Relaxed structures from a DFT study of these cases:
- an O vacancy near the interface of amorphous HfO2 on amorphous InGaZn4O7
- an O vacancy with added N near the interface of amorphous HfO2 on amorphous InGaZn4O7

They can include metastable forms and reference structures, such as a clean host or a free molecule. Learned potentials proposed many of the starting structures, and made any amorphous part.

A periodic cell (Ga11Hf40In11NO156Zn44, charge -1), relaxed in r2SCAN:
263
Lattice="11 0 0 0 11 0 0 0 26.5684" pbc="T T T"
O 4.388 8.611 0.15
O 10.949 7.107 0.553
O 2.947 6.477 0.673
In 1.454 2.505 0.846
O 6.779 8.962 0.909
O 9.719 9.488 0.867
Zn 7.345 7.101 1.11
Zn 0.161 10.771 1.055
O 6.177 5.542 1.319
Zn 5.91 1.784 1.416
O 1.284 4.47 1.48
Zn 2.861 8.362 1.462
O 1.858 9.955 1.521
O 5.168 10.973 1.52
In 7.995 10.505 1.581
O 10.857 1.563 2.031
Zn 4.432 6.022 1.971
Zn 3.328 0.06 2.154
Zn 10.172 7.926 2.173
O 7.805 1.435 2.32
O 2.625 1.861 2.475
Zn 5.542 9.14 2.498
O 5.412 3.228 2.579
O 8.906 4.124 2.68
Zn 6.93 4.363 2.698
Ga 9.303 2.358 2.782
O 8.431 7.257 2.778
O 4.247 7.802 2.885
Zn 1.481 5.181 3.217
O 3.462 5.42 3.611
O 0.127 6.52 3.645
O 7.053 9.956 3.572
Zn 0.992 1.847 3.718
In 3.744 3.214 3.732
O 10.266 9.188 3.901
O 4.002 10.597 4.008
In 9.052 5.72 4.119
Zn 5.804 0.249 4.369
O 1.729 3.532 4.443
O 9.972 1.889 4.521
Zn 8.222 8.708 4.46
O 7.098 4.893 4.619
Ga 3.627 7.046 4.614
O 2.203 8.367 4.571
Zn 10.156 10.95 4.726
Ga 0.415 7.972 4.757
O 5.04 2.071 5.029
O 1.279 0.308 5.096
Ga 2.753 10.045 5.167
Zn 6.378 3.373 5.473
O 8.29 7.212 5.664
O 5.066 7.392 5.711
Zn 1.063 4.71 5.917
O 10.063 4.98 5.856
Zn 9.579 3.088 6.11
Zn 6.543 6.156 6.099
O 8.908 10.398 6.103
O 2.403 6.115 6.247
O 6.032 10.858 6.367
Ga 1.192 1.378 6.641
O 0.106 7.956 6.563
O 7.786 2.437 6.722
Zn 5.383 8.999 6.74
Zn 4.695 1.307 6.765
Ga 7.708 0.517 6.937
O 0.48 3.028 6.926
O 5.361 4.517 6.865
O 3.325 9.511 6.876
In 9.48 6.604 7.327
O 2.866 1.147 7.384
Zn 10.237 9.597 7.378
Zn 3.727 5.32 7.472
Zn 2.006 7.691 7.542
O 0.078 0.363 7.703
O 7.636 5.554 7.952
O 6.365 8.366 8.34
In 6.595 3.677 8.411
O 5.249 2.036 8.487
Ga 2.691 10.488 8.459
O 7.715 0.302 8.748
Zn 0.659 3.913 8.729
O 10.699 5.593 8.719
O 9.414 8.421 8.738
O 3.502 6.932 8.826
O 1.444 9.148 8.784
O 2.629 4.169 8.858
Zn 3.34 2.386 9.207
Ga 0.254 0.969 9.449
Zn 4.655 8.384 9.451
In 6.762 6.487 9.602
O 4.209 10.275 9.589
Zn 5.741 0.598 9.669
O 2.062 0.806 9.819
O 10.712 2.638 9.84
In 7.721 9.379 9.793
O 5.365 4.919 9.999
In 10.967 8.986 10.307
Zn 8.302 1.388 10.421
O 7.396 3.152 10.386
In 3.305 5.537 10.43
O 10.112 10.914 10.375
Ga 10.322 5.953 10.466
O 8.458 6.16 10.861
O 6.067 8.02 10.851
O 4.131 2.093 11.017
O 0.598 7.151 10.993
O 6.929 0.018 11.098
Zn 5.611 3.388 11.356
In 3.309 0.001 11.537
O 8.951 8.897 11.487
Zn 8.454 4.306 11.625
O 10.442 4.593 11.702
Zn 10.818 2.68 11.829
O 1.577 9.798 11.899
O 2.325 4.591 12.033
O 3.721 6.91 12.073
Zn 2.06 7.951 12.152
Zn 9.422 10.661 12.243
O 9.116 1.638 12.279
Zn 2.796 2.683 12.387
Zn 8.293 7.421 12.541
Ga 5.165 7.972 12.573
O 4.711 9.758 12.556
O 1.094 1.787 12.939
Zn 6.366 10.807 12.94
O 5.165 4.04 13.135
Zn 0.587 5.346 13.194
O 6.538 7.047 13.411
O 3.753 0.952 13.456
O 8.158 4.134 13.534
Zn 3.497 5.144 13.585
Zn 1.021 10.891 13.704
O 6.559 1.639 13.759
Ga 8.293 2.313 13.842
O 1.385 7.133 13.752
O 9.495 6.716 13.893
O 10.197 9.982 13.87
Zn 6.483 5.107 13.984
Zn 10.737 8.125 14.296
O 7.136 9.599 14.276
O 3.02 3.248 14.366
N 10.928 4.208 14.636
Zn 4.082 10.282 14.608
Hf 4.837 2.253 14.672
O 4.503 8.234 14.703
O 2.178 9.762 14.878
Hf 1.2 2.72 14.982
O 9.24 1.475 15.163
Hf 9.335 5.244 15.312
O 3.132 5.792 15.412
Hf 2.559 7.737 15.393
Hf 8.712 10.338 15.36
Hf 6.491 7.835 15.527
O 0.906 0.874 15.623
O 7.227 5.895 15.62
O 4.772 0.704 16.018
O 5.136 3.782 16.026
O 0.622 7.965 16.134
O 8.425 8.354 16.128
O 8.2 3.77 16.225
O 7.527 0.443 16.587
O 10.209 10.006 16.62
O 1.925 3.299 16.841
Hf 1.27 10.287 16.851
O 5.342 6.549 17.028
O 5.839 9.089 17.012
Hf 3.426 4.662 17.086
Hf 8.747 2.075 17.186
O 9.809 6.032 17.154
O 2.876 8.758 17.182
Hf 6.614 4.712 17.362
Hf 10.058 8.036 17.436
Hf 5.831 0.055 17.672
O 1.93 0.674 18.093
O 10.261 3.511 18.076
Hf 4.436 7.915 18.193
O 10.135 1.028 18.301
O 7.249 2.822 18.315
O 2.962 6.205 18.334
Hf 0.919 2.302 18.507
O 4.887 4.244 18.496
O 0.301 9.378 18.637
O 7.671 5.802 18.76
O 8.74 8.639 18.929
O 7.453 0.224 19.048
O 4.702 9.864 18.977
O 5.079 1.475 19.218
Hf 9.566 5.106 19.177
O 2.293 3.769 19.292
O 0.295 6.833 19.363
Hf 9.345 10.591 19.554
O 5.617 7.402 19.834
Hf 4.179 3.215 20.084
Hf 1.843 5.653 20.098
Hf 7.195 1.96 20.297
Hf 7.644 7.657 20.29
O 8.632 3.616 20.375
Hf 1.045 8.741 20.358
O 0.611 1.972 20.517
O 2.746 7.562 20.624
O 2.377 10.287 20.563
Hf 4.339 10.948 20.567
O 10.927 4.654 20.749
O 8.966 1.097 20.848
O 8.97 6.383 20.945
O 10.86 10.316 21.05
O 5.892 3.386 21.115
O 3.318 1.647 21.192
O 3.597 5.016 21.2
O 8.333 9.492 21.301
O 6.144 0.503 21.448
Hf 9.993 2.721 21.561
Hf 4.676 7.344 21.667
Hf 1.566 0.693 21.828
O 4.697 9.415 21.898
O 10.942 7.969 22.072
O 6.694 7.953 22.163
O 1.402 5.926 22.321
Hf 10.219 5.87 22.462
O 7.864 2.513 22.686
O 5.738 5.856 22.666
Hf 6.584 10.012 22.71
Hf 9.865 9.847 22.838
O 10.831 1.134 22.948
O 1.75 3.266 22.973
Hf 6.543 4.039 22.97
O 1.637 9.711 23.01
Hf 2.976 4.686 23.15
O 10.302 3.914 23.205
O 8.276 5.463 23.446
O 3.558 7.256 23.37
Hf 1.53 7.702 23.46
O 4.627 3.462 23.637
O 8.268 10.861 23.572
O 2.344 0.99 23.786
O 8.822 8.244 23.788
Hf 7.098 7.051 24.096
O 5.716 0.579 24.248
Hf 0.542 2.46 24.475
O 10.961 6.704 24.486
O 6.041 8.868 24.512
Hf 7.759 1.493 24.654
O 10.771 9.654 24.732
Hf 4.051 1.87 24.854
Zn 9.135 4.125 24.897
O 2.469 5.655 24.883
O 7.173 3.561 24.98
Hf 1.827 10.421 24.998
O 9.543 2.081 25.115
O 5.587 6.105 25.272
O 2.142 8.402 25.286
Hf 3.903 7.159 25.483
O 2.389 2.893 25.596
Hf 9.843 8.079 25.637
O 10.982 4.094 25.745
O 3.651 0.009 25.767
O 8.184 6.977 25.914
O 0.808 0.863 26.057
Hf 5.555 10.175 26.06
O 7.277 0.389 26.329
Zn 5.899 4.388 26.269
O 5.092 2.596 26.384
Hf 1.087 5.633 26.407

A periodic cell (Ga11Hf40In11NO156Zn44, charge +1), relaxed in r2SCAN:
263
Lattice="11 0 0 0 11 0 0 0 26.5684" pbc="T T T"
O 4.373 8.62 0.144
O 10.94 7.112 0.548
O 2.949 6.465 0.655
In 1.471 2.5 0.864
O 6.767 8.966 0.908
O 9.709 9.491 0.865
Zn 7.335 7.107 1.115
Zn 0.152 10.775 1.062
O 6.176 5.547 1.316
Zn 5.905 1.788 1.422
O 1.28 4.466 1.482
Zn 2.852 8.358 1.457
O 1.857 9.959 1.492
O 5.165 10.976 1.528
In 7.983 10.508 1.582
O 10.861 1.557 2.03
Zn 4.424 6.006 1.964
Zn 3.324 0.047 2.165
Zn 10.171 7.922 2.176
O 7.797 1.431 2.324
O 2.631 1.847 2.485
Zn 5.534 9.135 2.507
O 5.401 3.236 2.571
O 8.911 4.113 2.654
Zn 6.934 4.351 2.681
Ga 9.303 2.348 2.774
O 8.429 7.245 2.779
O 4.237 7.792 2.867
Zn 1.479 5.165 3.226
O 3.458 5.409 3.608
O 0.122 6.505 3.642
O 7.055 9.94 3.574
Zn 0.991 1.829 3.725
In 3.747 3.203 3.74
O 10.259 9.168 3.906
O 4.011 10.567 4.01
In 9.065 5.688 4.102
Zn 5.811 0.235 4.371
O 1.731 3.514 4.444
Zn 8.21 8.655 4.424
O 9.967 1.867 4.513
O 7.114 4.859 4.606
Ga 3.628 7.04 4.591
O 2.2 8.346 4.567
Zn 10.142 10.931 4.719
Ga 0.413 7.954 4.756
O 5.049 2.054 5.033
O 1.289 0.286 5.09
Ga 2.756 10.019 5.165
Zn 6.392 3.348 5.468
O 8.277 7.177 5.664
O 5.063 7.378 5.692
O 10.069 4.943 5.846
Zn 1.065 4.672 5.918
Zn 9.584 3.051 6.103
Zn 6.536 6.135 6.051
O 8.918 10.397 6.124
O 2.396 6.08 6.257
O 6.035 10.832 6.376
Ga 1.214 1.334 6.641
O 0.104 7.928 6.564
O 7.793 2.411 6.744
Zn 5.397 8.975 6.722
Zn 4.703 1.281 6.765
O 0.475 2.971 6.924
O 5.411 4.523 6.87
O 3.321 9.479 6.877
Ga 7.703 0.494 6.953
In 9.493 6.556 7.296
O 2.884 1.119 7.408
Zn 3.742 5.277 7.439
Zn 10.206 9.545 7.362
Zn 2.004 7.632 7.541
O 0.165 0.251 7.712
O 7.714 5.478 8.015
O 6.387 8.312 8.325
In 6.637 3.635 8.405
O 5.289 2.012 8.486
Ga 2.693 10.436 8.456
Zn 0.688 3.873 8.71
O 10.769 5.588 8.686
O 7.717 0.255 8.768
O 2.655 4.111 8.832
O 3.536 6.861 8.824
O 9.428 8.363 8.758
O 1.515 9.046 8.852
Zn 3.362 2.336 9.196
Ga 0.273 0.903 9.435
Zn 4.662 8.332 9.396
In 6.788 6.433 9.604
O 4.234 10.225 9.581
Zn 5.748 0.572 9.682
O 2.075 0.752 9.842
O 10.696 2.575 9.783
In 7.713 9.331 9.785
O 5.417 4.851 10.021
In 10.978 8.944 10.297
Zn 8.316 1.304 10.437
In 3.359 5.463 10.407
Ga 10.311 5.95 10.396
O 10.129 10.868 10.389
O 7.436 3.086 10.457
O 6.066 7.968 10.83
O 8.464 6.072 10.919
O 4.178 2.014 11.003
O 0.504 7.128 11.118
O 6.925 10.98 11.133
Zn 5.622 3.327 11.357
Zn 8.597 4.174 11.544
O 8.924 8.843 11.489
In 3.358 10.928 11.507
O 10.523 4.545 11.592
Zn 10.87 2.607 11.729
O 1.616 9.747 11.921
O 2.396 4.466 11.958
O 3.719 6.853 12.094
Zn 2.063 7.891 12.182
Zn 9.405 10.577 12.244
O 9.151 1.561 12.311
Zn 2.809 2.585 12.378
Ga 5.173 7.93 12.518
Zn 8.303 7.371 12.553
O 4.738 9.712 12.599
O 1.062 1.736 12.918
Zn 6.391 10.804 12.982
Zn 0.263 5.542 13.141
O 5.189 3.977 13.169
O 3.811 0.926 13.43
O 6.531 7.045 13.425
Zn 3.312 5.081 13.564
Zn 1.054 10.783 13.647
O 9.037 3.94 13.741
O 6.645 1.698 13.841
O 1.379 7.051 13.787
Ga 8.429 2.143 13.942
O 9.547 6.678 13.914
O 10.196 9.949 13.885
Zn 6.174 5.211 14.105
O 7.177 9.607 14.329
O 2.888 3.157 14.396
N 10.461 4.064 14.359
Zn 10.772 8.133 14.398
Zn 4.064 10.237 14.597
Hf 4.809 2.244 14.677
O 4.522 8.218 14.787
Hf 1.008 2.614 14.917
O 2.166 9.648 14.866
O 9.44 1.457 15.296
O 3.12 5.72 15.394
Hf 8.784 10.28 15.436
O 1.092 0.811 15.527
Hf 9.193 5.375 15.511
Hf 2.579 7.676 15.459
O 7.199 5.874 15.565
Hf 6.496 7.903 15.559
O 4.766 0.705 16.022
O 5.053 3.794 16.02
O 8.509 8.288 16.146
O 0.657 7.769 16.192
O 8.149 3.768 16.268
O 7.536 0.457 16.535
O 10.364 9.921 16.584
O 1.603 3.401 16.718
Hf 1.385 10.308 16.901
O 5.396 6.614 17.03
O 5.892 9.134 17.047
Hf 3.282 4.598 17.094
O 2.903 8.815 17.199
Hf 8.68 2.066 17.296
O 9.816 6.017 17.28
Hf 6.525 4.705 17.421
Hf 10.193 8.035 17.568
Hf 5.839 0.103 17.68
O 1.967 0.793 18.048
O 10.14 3.486 18.148
O 2.926 6.238 18.228
Hf 4.463 7.94 18.214
O 10.16 0.997 18.256
O 7.195 2.907 18.39
Hf 0.851 2.345 18.508
O 4.802 4.264 18.47
O 0.378 9.46 18.672
O 7.599 5.808 18.756
O 8.759 8.71 18.923
O 7.513 0.369 18.992
O 4.721 9.905 18.975
O 2.276 3.825 19.136
O 5.065 1.503 19.215
Hf 9.449 5.087 19.253
O 0.321 6.969 19.349
Hf 9.363 10.636 19.597
O 5.627 7.458 19.843
Hf 4.143 3.233 20.087
Hf 1.822 5.704 20.057
Hf 7.641 7.753 20.315
Hf 7.173 2.008 20.379
Hf 1.074 8.789 20.412
O 0.619 2.02 20.511
O 8.585 3.674 20.473
O 2.786 7.585 20.556
O 2.381 10.346 20.562
Hf 4.333 10.99 20.566
O 10.925 4.707 20.716
O 8.982 1.165 20.851
O 8.961 6.449 20.923
O 5.841 3.444 21.108
O 10.863 10.366 21.076
O 3.308 1.692 21.197
O 3.507 4.981 21.163
O 8.327 9.552 21.288
O 6.141 0.526 21.437
Hf 10.023 2.762 21.585
Hf 4.668 7.419 21.683
Hf 1.565 0.733 21.857
O 4.679 9.472 21.913
O 10.923 8.013 22.084
O 6.689 8.014 22.175
O 1.381 5.979 22.292
Hf 10.186 5.928 22.48
O 5.696 5.903 22.63
O 7.767 2.519 22.676
Hf 6.555 10.065 22.756
O 10.815 1.183 22.947
Hf 9.857 9.883 22.867
O 1.691 3.273 22.964
Hf 6.505 4.093 22.979
O 1.642 9.729 23.004
Hf 2.918 4.698 23.131
O 10.264 3.973 23.205
O 8.237 5.512 23.415
O 3.531 7.301 23.359
Hf 1.5 7.723 23.491
O 4.588 3.503 23.636
O 8.258 10.905 23.575
O 2.34 1.01 23.793
O 8.803 8.289 23.796
Hf 7.082 7.089 24.108
O 5.699 0.59 24.233
Hf 0.515 2.479 24.51
O 10.915 6.721 24.472
O 6.015 8.892 24.518
Hf 7.724 1.53 24.667
O 10.775 9.668 24.732
O 2.419 5.696 24.849
Hf 4.04 1.902 24.861
Zn 9.116 4.166 24.909
O 7.17 3.609 24.973
Hf 1.832 10.44 25.014
O 9.518 2.108 25.102
O 5.573 6.116 25.251
O 2.126 8.421 25.304
Hf 3.889 7.17 25.475
O 2.378 2.925 25.602
O 10.958 4.117 25.741
Hf 9.826 8.102 25.654
O 3.643 0.043 25.78
O 8.172 6.99 25.91
O 0.795 0.884 26.053
Hf 5.536 10.19 26.08
O 7.261 0.402 26.326
Zn 5.896 4.41 26.275
O 5.113 2.603 26.37
Hf 1.081 5.634 26.421

A periodic cell (Ga11Hf40In11NO156Zn44, net moment 1 μB), relaxed in r2SCAN:
263
Lattice="11 0 0 0 11 0 0 0 26.5684" pbc="T T T"
O 4.375 8.613 0.13
O 10.936 7.109 0.547
O 2.947 6.457 0.653
In 1.467 2.505 0.863
O 6.758 8.964 0.915
O 9.704 9.489 0.865
Zn 7.331 7.107 1.122
Zn 0.137 10.782 1.064
O 6.171 5.546 1.312
Zn 5.896 1.789 1.435
O 1.868 9.966 1.403
O 1.272 4.469 1.478
Zn 2.86 8.357 1.461
O 5.165 10.976 1.519
In 7.978 10.502 1.593
O 10.851 1.562 2.021
Zn 4.421 5.996 1.972
Zn 3.318 0.048 2.146
Zn 10.162 7.916 2.18
O 7.788 1.435 2.313
O 2.624 1.844 2.479
Zn 5.528 9.133 2.526
O 5.379 3.247 2.56
O 8.896 4.116 2.652
Zn 6.918 4.352 2.691
Ga 9.291 2.353 2.776
O 8.418 7.25 2.777
O 4.229 7.786 2.863
Zn 1.463 5.164 3.227
O 3.446 5.404 3.602
O 0.11 6.509 3.629
O 7.047 9.946 3.576
Zn 0.979 1.831 3.72
In 3.735 3.203 3.749
O 10.263 9.172 3.891
O 4.004 10.556 3.986
In 9.046 5.696 4.105
Zn 5.797 0.242 4.373
O 1.714 3.516 4.435
O 9.958 1.866 4.508
O 2.195 8.346 4.548
Zn 8.211 8.684 4.457
O 7.096 4.863 4.61
Ga 3.612 7.023 4.606
Ga 0.409 7.953 4.748
Zn 10.147 10.93 4.719
O 5.038 2.051 5.027
O 1.285 0.285 5.076
Ga 2.754 10.017 5.157
Zn 6.386 3.346 5.479
O 8.274 7.181 5.658
O 5.065 7.373 5.68
O 10.062 4.945 5.838
Zn 1.059 4.678 5.918
Zn 9.576 3.054 6.104
Zn 6.529 6.128 6.079
O 8.902 10.36 6.097
O 2.405 6.083 6.243
O 6.022 10.834 6.372
Ga 1.205 1.338 6.629
O 0.107 7.923 6.555
O 7.787 2.396 6.73
Zn 5.389 8.97 6.712
Zn 4.697 1.295 6.77
Ga 7.703 0.48 6.93
O 0.473 2.979 6.919
O 5.38 4.5 6.879
O 3.318 9.477 6.867
In 9.482 6.556 7.293
O 2.873 1.117 7.395
Zn 10.211 9.539 7.354
Zn 3.723 5.273 7.468
Zn 1.999 7.638 7.537
O 0.127 0.266 7.683
O 7.684 5.486 7.982
O 6.376 8.311 8.313
In 6.628 3.62 8.406
Ga 2.697 10.443 8.449
O 5.257 2.001 8.512
O 7.716 0.241 8.75
Zn 0.651 3.866 8.715
O 10.755 5.591 8.679
O 3.505 6.87 8.83
O 9.436 8.361 8.752
O 1.498 9.068 8.831
O 2.619 4.124 8.875
Zn 3.342 2.344 9.204
Ga 0.261 0.892 9.414
Zn 4.655 8.334 9.383
Zn 5.78 0.518 9.623
In 6.762 6.421 9.594
O 4.228 10.231 9.585
O 2.064 0.758 9.828
O 10.655 2.554 9.767
In 7.724 9.313 9.777
O 5.372 4.864 10.041
In 10.986 8.938 10.295
Zn 8.313 1.315 10.424
In 3.313 5.482 10.435
Ga 10.304 5.96 10.392
O 10.13 10.86 10.387
O 7.417 3.09 10.459
O 6.065 7.98 10.816
O 8.456 6.089 10.904
O 4.094 2.091 11.049
O 0.542 7.114 11.096
O 6.93 10.982 11.123
Zn 5.608 3.334 11.356
Zn 8.569 4.199 11.549
O 8.94 8.836 11.486
In 3.363 10.966 11.512
O 10.505 4.526 11.555
Zn 10.828 2.578 11.714
O 1.628 9.764 11.926
O 2.288 4.566 12.062
O 3.73 6.855 12.118
Zn 2.076 7.912 12.189
Zn 9.401 10.569 12.242
O 9.14 1.544 12.315
Zn 2.755 2.642 12.392
Zn 8.315 7.365 12.543
Ga 5.184 7.947 12.493
O 4.739 9.723 12.598
O 1.045 1.749 12.923
Zn 0.504 5.406 13.033
Zn 6.396 10.818 12.972
O 5.179 4.007 13.184
O 6.536 7.074 13.42
O 3.825 0.925 13.455
Zn 3.4 5.095 13.607
Zn 1.054 10.787 13.646
O 9.088 3.948 13.738
O 1.387 7.054 13.786
O 6.651 1.718 13.851
Ga 8.438 2.163 13.936
O 9.502 6.704 13.942
O 10.203 9.943 13.89
Zn 6.243 5.228 14.052
N 10.524 4.089 14.345
O 7.169 9.626 14.337
O 2.896 3.163 14.396
Zn 10.773 8.104 14.355
Zn 4.077 10.241 14.595
Hf 4.816 2.244 14.687
O 4.523 8.224 14.806
Hf 1.022 2.619 14.929
O 2.179 9.665 14.87
O 9.447 1.471 15.293
O 3.113 5.73 15.432
Hf 2.58 7.687 15.447
Hf 8.787 10.294 15.43
O 1.085 0.811 15.534
Hf 9.223 5.384 15.477
O 7.212 5.878 15.555
Hf 6.503 7.908 15.552
O 4.778 0.717 16.04
O 5.044 3.788 16.045
O 0.658 7.823 16.186
O 8.497 8.319 16.167
O 8.158 3.778 16.258
O 7.55 0.467 16.551
O 10.346 9.953 16.607
O 1.632 3.387 16.733
Hf 1.378 10.294 16.89
O 5.417 6.61 17.035
O 5.895 9.136 17.048
Hf 3.298 4.598 17.119
O 2.904 8.801 17.205
Hf 8.697 2.084 17.281
O 9.829 6.031 17.259
Hf 6.54 4.708 17.409
Hf 10.177 8.048 17.551
Hf 5.849 0.102 17.687
O 1.96 0.773 18.053
O 10.165 3.502 18.13
Hf 4.476 7.942 18.206
O 10.155 1.014 18.278
O 2.947 6.235 18.268
O 7.203 2.892 18.379
Hf 0.861 2.334 18.513
O 4.826 4.271 18.492
O 0.376 9.448 18.672
O 7.621 5.804 18.753
O 8.765 8.701 18.937
O 7.504 0.342 19.016
O 4.721 9.903 18.979
O 2.289 3.817 19.149
O 5.069 1.502 19.223
Hf 9.48 5.099 19.241
O 0.318 6.946 19.354
Hf 9.362 10.633 19.599
O 5.629 7.454 19.846
Hf 4.156 3.231 20.094
Hf 1.829 5.698 20.07
Hf 7.646 7.741 20.319
Hf 7.183 2.004 20.374
O 8.605 3.664 20.45
Hf 1.071 8.784 20.41
O 0.625 2.012 20.516
O 2.773 7.579 20.593
O 2.384 10.338 20.576
Hf 4.338 10.985 20.572
O 10.934 4.697 20.721
O 8.984 1.157 20.86
O 8.965 6.438 20.931
O 5.855 3.439 21.113
O 10.867 10.36 21.079
O 3.315 1.685 21.206
O 3.515 4.975 21.179
O 8.331 9.546 21.296
O 6.145 0.527 21.444
Hf 10.025 2.76 21.584
Hf 4.673 7.41 21.687
Hf 1.569 0.728 21.868
O 4.688 9.465 21.914
O 10.931 8.005 22.083
O 6.694 8.007 22.176
O 1.383 5.961 22.304
Hf 10.191 5.923 22.488
O 5.709 5.897 22.628
O 7.784 2.526 22.675
Hf 6.569 10.059 22.751
Hf 9.869 9.88 22.873
O 10.816 1.173 22.951
O 1.69 3.248 22.955
Hf 6.51 4.087 22.985
O 1.635 9.726 23.023
Hf 2.912 4.676 23.138
O 10.269 3.967 23.205
O 8.245 5.506 23.426
O 3.543 7.3 23.368
Hf 1.512 7.716 23.487
O 4.592 3.494 23.634
O 8.267 10.904 23.573
O 2.337 0.997 23.808
O 8.813 8.282 23.794
Hf 7.087 7.087 24.111
O 5.708 0.59 24.232
Hf 0.517 2.466 24.513
O 10.921 6.72 24.472
O 6.036 8.894 24.515
Hf 7.726 1.522 24.671
O 10.769 9.675 24.747
O 2.421 5.684 24.846
Hf 4.045 1.892 24.861
Zn 9.121 4.157 24.91
O 7.173 3.601 24.977
Hf 1.834 10.428 25.043
O 9.521 2.104 25.106
O 5.578 6.107 25.246
O 2.119 8.402 25.306
Hf 3.89 7.155 25.479
O 2.384 2.922 25.597
O 10.964 4.112 25.737
Hf 9.828 8.102 25.658
O 3.655 0.037 25.777
O 8.169 6.997 25.914
O 0.792 0.889 26.053
Hf 5.546 10.183 26.083
O 7.277 0.384 26.32
Zn 5.9 4.402 26.282
O 5.118 2.594 26.368
Hf 1.08 5.636 26.418
